Relaxed structures from a DFT study of interstitial Cu at the Σ7 (321)[-111] symmetric tilt grain boundary in diamond-cubic Si

They can include metastable forms and reference structures, such as a clean host or a free molecule. Learned potentials proposed many of the starting structures, and made any amorphous part.

A periodic cell (CuSi252, charge +1), relaxed in r2SCAN:
253
Lattice="12.5729 -5.8805 0 3.1432 11.7609 0 0 0 30.6674" pbc="T T T"
Si 6.698 -1.681 0.199
Si 3.555 4.2 0.199
Si 12.985 4.201 0.197
Si 5.9 0.344 0.995
Si 2.757 6.225 0.995
Si 12.186 6.225 0.996
Si 3.579 0.519 1.132
Si 13.009 0.52 1.134
Si 9.866 6.401 1.134
Si 13.032 -3.242 1.273
Si 9.889 2.639 1.274
Si 6.746 8.518 1.274
Si 2.795 2.615 1.725
Si 12.225 2.617 1.724
Si 9.081 8.497 1.727
Si 9.813 -1.283 2.079
Si 6.67 4.597 2.079
Si 3.527 10.478 2.078
Si 12.145 -1.29 2.248
Si 9.001 4.591 2.249
Si 5.859 10.471 2.248
Si 12.276 -4.986 2.771
Si 9.132 0.895 2.771
Si 5.99 6.775 2.772
Si 6.808 0.913 3.029
Si 3.665 6.794 3.03
Si 13.095 6.795 3.03
Si 9.066 -2.873 3.656
Si 5.923 3.006 3.655
Si 2.781 8.889 3.655
Si 6.719 -2.841 3.85
Si 3.577 3.037 3.847
Si 13.008 3.043 3.845
Si 3.579 -0.795 4.407
Si 13.009 -0.796 4.408
Si 9.865 5.086 4.409
Si 5.949 -0.734 4.48
Si 2.805 5.144 4.477
Si 12.234 5.148 4.48
Si 0.457 1.313 5.033
Si 9.886 1.314 5.032
Si 6.743 7.193 5.035
Si 2.796 1.295 5.19
Si 12.225 1.298 5.182
Si 9.082 7.177 5.192
Si 12.241 -2.486 5.84
Si 9.881 -2.438 5.823
Si 6.739 3.44 5.822
Si 9.098 3.396 5.84
Si 3.598 9.324 5.822
Si 5.958 9.277 5.84
Si 9.092 -0.346 6.548
Si 5.951 5.531 6.549
Si 15.379 5.536 6.549
Si 6.734 -0.321 6.637
Si 3.592 5.553 6.633
Si 13.021 5.56 6.639
Si 9.086 -4.092 7.308
Si 13.022 1.74 7.348
Si 5.945 1.787 7.311
Si 2.804 7.662 7.298
Si 3.59 1.732 7.361
Si 9.874 7.614 7.364
Si 13.03 -2.061 8.026
Si 9.882 3.819 8.025
Si 6.744 9.703 8.024
Si 5.954 -2.024 8.059
Si 2.81 3.853 8.058
Si 12.235 3.856 8.056
Si 2.813 0.028 8.788
Si 12.235 0.031 8.761
Si 0.452 0.051 8.761
Si 9.875 0.053 8.76
Si 6.736 5.924 8.761
Si 9.097 5.906 8.788
Si 9.872 -3.663 9.478
Si 12.227 -3.735 9.47
Si 9.089 2.145 9.47
Si 6.731 2.212 9.481
Si 5.958 8.021 9.462
Si 3.602 8.087 9.461
Si 6.73 -1.586 10.239
Si 3.59 4.286 10.237
Si 13.017 4.292 10.234
Si 9.079 -1.592 10.284
Si 5.94 4.283 10.291
Si 2.792 10.15 10.259
Si 13.067 0.508 10.905
Si 5.969 0.553 10.944
Si 2.847 6.434 10.931
Si 12.253 6.432 10.928
Si 3.61 0.444 10.965
Si 9.897 6.317 10.965
Si 13.022 -3.337 11.639
Si 2.82 2.549 11.629
Si 9.862 2.547 11.644
Si 12.232 2.57 11.629
Si 6.732 8.414 11.638
Si 9.101 8.423 11.607
Si 12.23 -1.163 12.336
Si 2.784 -1.265 12.381
Si 9.046 4.627 12.392
Si 9.861 -1.147 12.507
Si 6.718 4.695 12.523
Si 3.602 10.488 12.479
Si 6.759 1.013 13.125
Si 3.624 6.891 13.117
Si 13.036 6.853 13.112
Si 12.309 -5.05 13.195
Si 9.118 0.965 13.235
Si 5.983 6.822 13.215
Cu 11.348 -2.944 13.647
Si 6.847 -2.915 13.718
Si 3.743 2.957 13.724
Si 13.165 2.962 13.73
Si 6.024 3.065 14.109
Si 2.872 8.927 14.111
Si 9.109 -2.778 14.188
Si 5.934 -0.848 14.231
Si 2.823 5.018 14.221
Si 12.225 5.014 14.254
Si 3.662 -1.571 14.502
Si 13.109 -1.513 14.511
Si 9.944 4.32 14.507
Si 13.016 -3.927 15.231
Si 9.89 2.02 15.228
Si 6.753 7.885 15.212
Si 2.769 1.88 15.53
Si 12.198 1.873 15.542
Si 9.063 7.742 15.547
Si 3.547 -0.16 16.327
Si 9.854 5.715 16.342
Si 12.989 -0.148 16.358
Si 5.874 -0.328 16.472
Si 2.74 5.547 16.464
Si 12.175 5.547 16.488
Si 5.863 3.425 16.618
Si 2.724 9.306 16.621
Si 8.973 -2.442 16.678
Si 6.638 -2.427 17.086
Si 12.962 3.449 17.077
Si 3.524 3.453 17.071
Si 12.216 -4.426 17.446
Si 9.079 1.473 17.43
Si 5.943 7.345 17.421
Si 9.885 -4.406 17.61
Si 6.746 1.473 17.597
Si 3.61 7.351 17.589
Si 9.759 -0.698 18.142
Si 6.619 5.168 18.12
Si 3.476 11.041 18.13
Si 2.658 -0.729 18.372
Si 12.086 -0.734 18.387
Si 8.944 5.151 18.378
Si 12.975 -2.826 19.008
Si 9.83 3.059 19.007
Si 6.677 8.935 19.005
Si 2.748 3.025 19.196
Si 12.177 3.022 19.198
Si 9.02 8.904 19.21
Si 3.519 0.917 19.826
Si 12.951 0.916 19.833
Si 5.888 0.979 19.759
Si 9.801 6.797 19.832
Si 2.748 6.856 19.753
Si 12.171 6.856 19.768
Si 9.008 -1.128 20.398
Si 5.869 4.75 20.384
Si 15.295 4.746 20.391
Si 6.668 -1.112 20.544
Si 3.53 4.766 20.54
Si 12.957 4.764 20.544
Si 12.159 -3.26 21.176
Si 9.799 -3.214 21.195
Si 9.017 2.623 21.175
Si 6.657 2.667 21.191
Si 3.51 8.543 21.192
Si 5.869 8.502 21.174
Si 0.377 0.528 21.901
Si 9.807 0.532 21.907
Si 6.662 6.41 21.899
Si 2.735 0.505 21.986
Si 12.165 0.504 21.991
Si 9.02 6.385 21.991
Si 3.525 -1.604 22.658
Si 5.88 -1.551 22.715
Si 12.956 -1.606 22.66
Si 2.739 4.328 22.712
Si 9.812 4.276 22.662
Si 12.167 4.327 22.716
Si 9.016 -3.64 23.38
Si 3.52 2.207 23.407
Si 5.874 2.241 23.376
Si 12.949 2.206 23.411
Si 2.729 8.119 23.377
Si 9.806 8.089 23.41
Si 9.022 0.135 24.116
Si 6.661 0.155 24.139
Si 3.518 6.033 24.138
Si 5.879 6.014 24.111
Si 12.948 6.034 24.139
Si 15.308 6.014 24.113
Si 9.812 -1.96 24.816
Si 12.17 -2.032 24.83
Si 9.026 3.849 24.831
Si 6.668 3.92 24.814
Si 5.883 9.729 24.828
Si 3.525 9.799 24.813
Si 12.966 -4.104 25.634
Si 2.742 1.771 25.587
Si 9.822 1.778 25.637
Si 12.171 1.771 25.59
Si 6.679 7.658 25.634
Si 9.028 7.652 25.589
Si 3.505 -0.369 26.285
Si 12.935 -0.369 26.287
Si 5.863 -0.266 26.315
Si 9.792 5.512 26.287
Si 2.72 5.613 26.314
Si 12.15 5.614 26.315
Si 6.668 -2.368 26.966
Si 9.038 -2.366 26.987
Si 3.525 3.512 26.965
Si 5.894 3.515 26.986
Si 12.954 3.512 26.965
Si 2.751 9.394 26.985
Si 9.859 -4.447 27.727
Si 6.715 1.434 27.726
Si 3.572 7.314 27.726
Si 12.184 -4.52 27.863
Si 9.04 1.361 27.865
Si 5.897 7.241 27.862
Si 2.714 -0.832 28.464
Si 12.144 -0.832 28.465
Si 9.001 5.049 28.465
Si 9.786 -0.764 28.554
Si 6.643 5.116 28.552
Si 3.5 10.996 28.552
Si 2.596 3.093 29.062
Si 12.025 3.093 29.062
Si 8.882 8.974 29.063
Si 12.886 -2.884 29.435
Si 9.743 2.997 29.436
Si 6.6 8.877 29.434
Si 3.541 1.038 29.557
Si 12.971 1.038 29.559
Si 9.828 6.918 29.559
Si 8.954 -4.131 29.836
Si 5.811 1.75 29.836
Si 2.668 7.63 29.836
Si 9.006 -1.828 30.544
Si 5.863 4.053 30.543
Si 2.72 9.933 30.542

A periodic cell (CuSi252, charge +1), relaxed in r2SCAN:
253
Lattice="12.5729 -5.8805 0 3.1432 11.7609 0 0 0 30.6674" pbc="T T T"
Si 6.72 -1.682 0.198
Si 3.577 4.198 0.199
Si 13.007 4.198 0.198
Si 5.92 0.342 0.995
Si 2.777 6.222 0.996
Si 12.207 6.222 0.996
Si 3.599 0.518 1.131
Si 13.029 0.517 1.132
Si 9.885 6.398 1.13
Si 13.053 -3.244 1.275
Si 9.91 2.636 1.274
Si 6.766 8.517 1.274
Si 2.816 2.614 1.726
Si 12.246 2.614 1.726
Si 9.102 8.494 1.725
Si 9.833 -1.285 2.081
Si 6.689 4.595 2.08
Si 3.546 10.476 2.081
Si 12.164 -1.292 2.249
Si 9.021 4.589 2.247
Si 5.878 10.469 2.248
Si 12.294 -4.988 2.773
Si 9.151 0.893 2.772
Si 6.008 6.773 2.772
Si 6.826 0.911 3.03
Si 3.683 6.792 3.031
Si 13.113 6.791 3.031
Si 9.084 -2.876 3.656
Si 5.941 3.005 3.656
Si 2.797 8.885 3.656
Si 6.737 -2.843 3.849
Si 13.024 3.036 3.849
Si 3.594 3.037 3.85
Si 3.595 -0.797 4.409
Si 13.025 -0.797 4.41
Si 9.882 5.084 4.407
Si 5.965 -0.736 4.48
Si 2.822 5.144 4.481
Si 12.251 5.143 4.482
Si 0.473 1.311 5.036
Si 9.903 1.311 5.034
Si 6.759 7.192 5.035
Si 2.812 1.294 5.192
Si 12.241 1.294 5.192
Si 9.098 7.174 5.19
Si 12.257 -2.486 5.842
Si 9.897 -2.442 5.824
Si 6.754 3.44 5.824
Si 9.114 3.395 5.838
Si 3.611 9.319 5.825
Si 5.971 9.275 5.841
Si 9.107 -0.35 6.548
Si 5.964 5.532 6.55
Si 6.749 -0.324 6.638
Si 15.393 5.531 6.55
Si 3.606 5.556 6.64
Si 13.036 5.555 6.641
Si 9.101 -4.097 7.308
Si 5.958 1.785 7.309
Si 2.815 7.665 7.311
Si 3.603 1.732 7.363
Si 13.033 1.731 7.363
Si 9.889 7.613 7.361
Si 13.041 -2.061 8.028
Si 9.898 3.821 8.022
Si 6.753 9.7 8.026
Si 5.964 -2.027 8.057
Si 2.822 3.853 8.06
Si 12.251 3.851 8.062
Si 0.462 0.045 8.762
Si 2.822 0.026 8.788
Si 9.892 0.046 8.759
Si 12.253 0.027 8.789
Si 6.748 5.927 8.762
Si 9.109 5.907 8.785
Si 9.889 -3.671 9.477
Si 12.246 -3.741 9.465
Si 9.103 2.141 9.457
Si 6.744 2.213 9.478
Si 5.96 8.022 9.466
Si 3.603 8.091 9.481
Si 6.741 -1.592 10.237
Si 3.6 4.288 10.24
Si 13.032 4.287 10.243
Si 9.09 -1.6 10.279
Si 5.949 4.284 10.285
Si 2.808 10.162 10.287
Si 5.976 0.548 10.931
Si 2.839 6.428 10.939
Si 12.266 6.428 10.936
Si 3.619 0.446 10.965
Si 13.055 0.446 10.966
Si 9.909 6.329 10.961
Si 13.022 -3.339 11.638
Si 2.819 2.548 11.62
Si 12.246 2.545 11.622
Si 9.875 2.55 11.629
Si 6.733 8.426 11.64
Si 9.103 8.429 11.616
Si 2.776 -1.253 12.384
Si 12.199 -1.256 12.373
Si 9.055 4.63 12.371
Si 9.873 -1.184 12.505
Si 6.73 4.701 12.514
Si 3.593 10.579 12.516
Si 6.76 1.013 13.11
Si 3.628 6.887 13.12
Si 13.063 6.895 13.112
Si 12.277 -4.94 13.209
Si 9.116 0.94 13.177
Si 5.988 6.825 13.21
Si 6.891 -2.912 13.712
Si 3.743 2.969 13.72
Si 13.197 3 13.708
Si 9.174 -2.816 14.079
Si 6.029 3.067 14.088
Si 2.904 8.942 14.096
Si 5.949 -0.856 14.213
Si 2.796 5.024 14.225
Si 12.23 5.036 14.218
Si 3.679 -1.569 14.496
Si 13.096 -1.584 14.482
Si 9.961 4.319 14.48
Si 13.061 -3.883 15.202
Si 9.894 2.009 15.159
Si 6.772 7.887 15.202
Si 2.797 1.858 15.528
Si 12.221 1.85 15.491
Si 9.082 7.748 15.521
Si 3.596 -0.166 16.326
Si 13.032 -0.189 16.318
Si 9.874 5.719 16.312
Si 5.92 -0.347 16.457
Si 2.782 5.538 16.468
Si 12.192 5.543 16.462
Si 9.037 -2.47 16.582
Si 5.896 3.428 16.598
Si 2.756 9.292 16.603
Si 6.705 -2.44 17.059
Si 3.559 3.438 17.059
Si 12.993 3.455 17.069
Si 12.257 -4.43 17.406
Si 9.069 1.468 17.368
Si 5.98 7.343 17.411
Si 9.926 -4.414 17.585
Si 6.741 1.467 17.599
Si 3.647 7.347 17.582
Cu 11.451 1.407 17.809
Si 9.789 -0.738 18.105
Si 6.65 5.163 18.11
Si 3.509 11.038 18.111
Si 8.978 5.159 18.349
Si 12.14 -0.814 18.381
Si 2.694 -0.738 18.363
Si 13.034 -2.89 19.019
Si 9.866 3.076 19.005
Si 6.72 8.931 18.994
Si 2.805 3.016 19.191
Si 9.069 8.901 19.183
Si 12.254 3.101 19.255
Si 2.791 6.859 19.741
Si 12.204 6.878 19.748
Si 3.551 0.903 19.827
Si 12.993 0.917 19.839
Si 5.919 0.969 19.767
Si 9.835 6.793 19.822
Si 9.045 -1.124 20.381
Si 5.903 4.751 20.376
Si 15.355 4.754 20.385
Si 6.706 -1.124 20.536
Si 3.563 4.766 20.537
Si 13.025 4.831 20.594
Si 12.193 -3.265 21.184
Si 9.833 -3.206 21.189
Si 9.051 2.618 21.17
Si 6.688 2.667 21.186
Si 3.548 8.543 21.188
Si 5.91 8.5 21.165
Si 0.42 0.528 21.909
Si 9.834 0.53 21.9
Si 6.695 6.408 21.895
Si 2.776 0.504 21.99
Si 12.188 0.505 21.991
Si 9.054 6.386 21.982
Si 3.559 -1.609 22.657
Si 5.915 -1.555 22.709
Si 12.991 -1.603 22.658
Si 2.774 4.33 22.709
Si 9.843 4.278 22.655
Si 12.197 4.333 22.734
Si 9.048 -3.637 23.374
Si 3.556 2.209 23.408
Si 5.91 2.242 23.374
Si 12.984 2.207 23.409
Si 2.765 8.119 23.374
Si 9.838 8.086 23.406
Si 9.051 0.133 24.113
Si 6.691 0.152 24.135
Si 3.551 6.033 24.138
Si 5.912 6.014 24.108
Si 12.981 6.041 24.149
Si 15.342 6.012 24.117
Si 9.842 -1.96 24.814
Si 12.201 -2.031 24.827
Si 9.058 3.848 24.826
Si 6.7 3.92 24.814
Si 5.915 9.727 24.826
Si 3.557 9.797 24.815
Si 12.998 -4.103 25.635
Si 2.774 1.772 25.586
Si 9.852 1.777 25.633
Si 12.201 1.77 25.587
Si 6.709 7.656 25.633
Si 9.058 7.651 25.586
Si 3.534 -0.37 26.284
Si 12.965 -0.369 26.286
Si 5.892 -0.267 26.312
Si 9.821 5.512 26.285
Si 2.75 5.613 26.313
Si 12.179 5.616 26.321
Si 6.696 -2.369 26.964
Si 9.065 -2.366 26.986
Si 3.553 3.512 26.965
Si 5.923 3.514 26.985
Si 12.983 3.512 26.965
Si 2.78 9.393 26.986
Si 9.888 -4.445 27.73
Si 6.743 1.433 27.725
Si 3.6 7.313 27.727
Si 12.212 -4.52 27.863
Si 9.067 1.36 27.862
Si 5.925 7.24 27.862
Si 2.741 -0.833 28.462
Si 12.17 -0.833 28.464
Si 9.027 5.048 28.463
Si 9.812 -0.765 28.553
Si 6.669 5.115 28.553
Si 3.526 10.995 28.552
Si 2.621 3.092 29.061
Si 12.05 3.091 29.061
Si 8.907 8.973 29.06
Si 12.912 -2.885 29.436
Si 9.768 2.995 29.434
Si 6.625 8.876 29.434
Si 3.566 1.037 29.556
Si 12.996 1.037 29.556
Si 9.854 6.918 29.555
Si 8.98 -4.131 29.839
Si 5.836 1.747 29.835
Si 2.693 7.628 29.837
Si 9.028 -1.828 30.544
Si 5.886 4.051 30.543
Si 2.743 9.932 30.543

A periodic cell (CuSi252, charge +1), relaxed in r2SCAN:
253
Lattice="12.5729 -5.8805 0 3.1432 11.7609 0 0 0 30.6674" pbc="T T T"
Si 6.68 -1.759 0.176
Si 3.538 4.121 0.176
Si 12.967 4.121 0.175
Si 5.882 0.266 0.972
Si 2.739 6.147 0.972
Si 12.167 6.146 0.97
Si 3.561 0.442 1.11
Si 12.991 0.442 1.11
Si 9.847 6.322 1.11
Si 13.014 -3.32 1.249
Si 9.87 2.56 1.25
Si 6.727 8.441 1.249
Si 2.776 2.537 1.704
Si 12.205 2.538 1.702
Si 9.062 8.418 1.704
Si 9.793 -1.361 2.055
Si 6.65 4.519 2.057
Si 3.508 10.399 2.055
Si 12.125 -1.368 2.223
Si 8.981 4.512 2.225
Si 5.839 10.393 2.225
Si 12.255 -5.064 2.747
Si 9.113 0.817 2.749
Si 5.971 6.698 2.749
Si 6.788 0.835 3.007
Si 3.646 6.716 3.007
Si 13.074 6.716 3.005
Si 9.045 -2.952 3.631
Si 5.903 2.928 3.634
Si 2.759 8.81 3.632
Si 6.699 -2.919 3.827
Si 3.557 2.96 3.826
Si 12.985 2.96 3.825
Si 3.559 -0.873 4.385
Si 12.988 -0.87 4.382
Si 9.841 5.006 4.386
Si 5.928 -0.812 4.459
Si 2.785 5.068 4.457
Si 12.21 5.067 4.452
Si 0.438 1.234 5.009
Si 9.863 1.234 5.012
Si 6.723 7.116 5.012
Si 2.776 1.217 5.17
Si 12.202 1.219 5.168
Si 9.062 7.099 5.17
Si 12.216 -2.563 5.807
Si 9.857 -2.515 5.8
Si 9.076 3.317 5.82
Si 6.715 3.361 5.803
Si 3.577 9.244 5.799
Si 5.936 9.199 5.819
Si 9.069 -0.424 6.529
Si 5.931 5.456 6.528
Si 15.349 5.454 6.519
Si 6.71 -0.401 6.618
Si 3.574 5.48 6.614
Si 12.994 5.479 6.61
Si 9.061 -4.176 7.28
Si 3.566 1.653 7.341
Si 5.923 1.708 7.293
Si 12.995 1.658 7.339
Si 9.848 7.537 7.343
Si 2.777 7.589 7.281
Si 5.929 -2.102 8.042
Si 13.023 -2.095 7.973
Si 9.857 3.737 8.007
Si 2.801 3.779 8.042
Si 12.211 3.779 8.028
Si 6.717 9.623 8.005
Si 0.433 -0.03 8.728
Si 9.851 -0.033 8.742
Si 6.709 5.843 8.744
Si 2.796 -0.051 8.778
Si 12.212 -0.037 8.775
Si 9.07 5.825 8.764
Si 12.232 -3.773 9.407
Si 3.585 7.972 9.449
Si 9.84 -3.74 9.452
Si 6.708 2.133 9.463
Si 9.066 2.061 9.453
Si 5.941 7.943 9.452
Si 6.707 -1.671 10.222
Si 3.565 4.208 10.227
Si 12.98 4.188 10.216
Si 9.057 -1.669 10.278
Si 5.915 4.203 10.276
Si 2.782 10.04 10.257
Si 5.954 0.471 10.927
Si 2.801 6.344 10.936
Si 12.173 6.348 10.918
Si 3.596 0.363 10.951
Si 13.016 0.361 10.951
Si 9.818 6.244 10.957
Cu 14.602 6.359 11.037
Si 13.001 -3.408 11.639
Si 2.799 2.461 11.609
Si 9.839 2.463 11.626
Si 12.21 2.459 11.619
Si 6.697 8.346 11.63
Si 9.067 8.362 11.613
Si 12.154 -1.333 12.373
Si 9.015 4.536 12.381
Si 5.89 10.432 12.369
Si 9.832 -1.257 12.506
Si 6.69 4.619 12.507
Si 3.564 10.492 12.529
Si 6.736 0.934 13.109
Si 3.6 6.816 13.108
Si 13.021 6.81 13.129
Si 9.094 0.87 13.202
Si 5.957 6.747 13.202
Si 12.269 -5.018 13.286
Si 6.855 -2.995 13.711
Si 3.715 2.892 13.711
Si 13.146 2.878 13.711
Si 9.137 -2.884 14.085
Si 5.998 2.986 14.086
Si 2.852 8.858 14.096
Si 5.912 -0.936 14.205
Si 12.196 4.929 14.203
Si 2.775 4.951 14.207
Si 3.638 -1.649 14.487
Si 13.077 -1.622 14.482
Si 9.924 4.231 14.491
Si 13.042 -3.9 15.246
Si 9.875 1.928 15.197
Si 6.732 7.81 15.196
Si 2.775 1.786 15.524
Si 12.183 1.787 15.522
Si 9.041 7.664 15.518
Si 3.553 -0.246 16.318
Si 12.986 -0.233 16.322
Si 9.839 5.64 16.316
Si 5.876 -0.417 16.448
Si 12.161 5.472 16.442
Si 2.736 5.467 16.45
Si 8.995 -2.53 16.599
Si 5.857 3.348 16.596
Si 2.707 9.228 16.603
Si 6.657 -2.514 17.047
Si 12.943 3.375 17.046
Si 3.522 3.374 17.054
Si 12.21 -4.492 17.424
Si 9.069 1.387 17.403
Si 5.929 7.268 17.402
Si 9.879 -4.485 17.57
Si 6.737 1.392 17.569
Si 3.597 7.274 17.572
Si 9.752 -0.788 18.098
Si 6.611 5.091 18.096
Si 3.468 10.97 18.1
Si 2.649 -0.81 18.355
Si 12.077 -0.808 18.354
Si 8.936 5.072 18.353
Si 12.965 -2.897 18.989
Si 9.818 2.978 18.979
Si 6.677 8.857 18.98
Si 2.739 2.946 19.175
Si 12.164 2.949 19.171
Si 9.024 8.826 19.172
Si 5.878 0.899 19.732
Si 2.735 6.78 19.733
Si 12.163 6.78 19.733
Si 3.509 0.838 19.806
Si 12.939 0.842 19.803
Si 9.794 6.719 19.805
Si 9 -1.209 20.36
Si 5.858 4.672 20.359
Si 15.286 4.671 20.362
Si 6.661 -1.192 20.515
Si 3.519 4.69 20.517
Si 12.947 4.689 20.515
Si 9.005 2.544 21.148
Si 5.863 8.424 21.148
Si 9.788 -3.292 21.164
Si 12.149 -3.336 21.154
Si 6.645 2.588 21.164
Si 3.503 8.468 21.166
Si 0.366 0.452 21.876
Si 9.795 0.452 21.874
Si 6.652 6.332 21.874
Si 2.724 0.426 21.964
Si 12.154 0.428 21.962
Si 9.011 6.307 21.964
Si 12.945 -1.68 22.636
Si 9.801 4.198 22.634
Si 6.658 10.078 22.634
Si 5.87 -1.63 22.687
Si 2.727 4.251 22.688
Si 12.156 4.251 22.687
Si 5.862 2.163 23.35
Si 9.005 -3.718 23.35
Si 3.508 2.13 23.384
Si 12.938 2.13 23.384
Si 2.719 8.043 23.351
Si 9.794 8.01 23.384
Si 6.649 0.076 24.112
Si 9.01 0.056 24.086
Si 5.867 5.936 24.087
Si 15.296 5.936 24.087
Si 3.506 5.957 24.113
Si 12.936 5.957 24.112
Si 12.157 -2.109 24.805
Si 9.799 -2.038 24.789
Si 6.656 3.842 24.789
Si 9.014 3.771 24.804
Si 3.513 9.722 24.789
Si 5.871 9.651 24.804
Si 12.953 -4.181 25.609
Si 2.729 1.694 25.563
Si 9.809 1.699 25.609
Si 12.158 1.694 25.563
Si 6.666 7.58 25.609
Si 9.015 7.574 25.563
Si 3.492 -0.447 26.261
Si 12.922 -0.446 26.262
Si 5.85 -0.344 26.289
Si 9.778 5.434 26.261
Si 2.707 5.536 26.289
Si 12.136 5.536 26.289
Si 6.654 -2.446 26.941
Si 3.511 3.435 26.941
Si 12.94 3.435 26.94
Si 9.024 -2.444 26.96
Si 5.88 3.436 26.961
Si 2.737 9.317 26.961
Si 9.844 -4.525 27.701
Si 6.701 1.356 27.702
Si 3.558 7.236 27.702
Si 12.169 -4.598 27.837
Si 9.026 1.283 27.837
Si 5.883 7.163 27.838
Si 2.699 -0.909 28.439
Si 12.129 -0.909 28.44
Si 8.986 4.971 28.439
Si 9.771 -0.842 28.528
Si 6.628 5.038 28.528
Si 3.485 10.919 28.528
Si 2.581 3.015 29.038
Si 12.01 3.015 29.038
Si 8.867 8.896 29.038
Si 12.871 -2.962 29.409
Si 9.727 2.918 29.41
Si 6.584 8.799 29.41
Si 3.525 0.96 29.535
Si 12.956 0.96 29.534
Si 9.812 6.84 29.535
Si 5.796 1.671 29.812
Si 2.653 7.552 29.812
Si 12.082 7.552 29.811
Si 8.988 -1.906 30.519
Si 5.846 3.975 30.519
Si 2.703 9.855 30.519
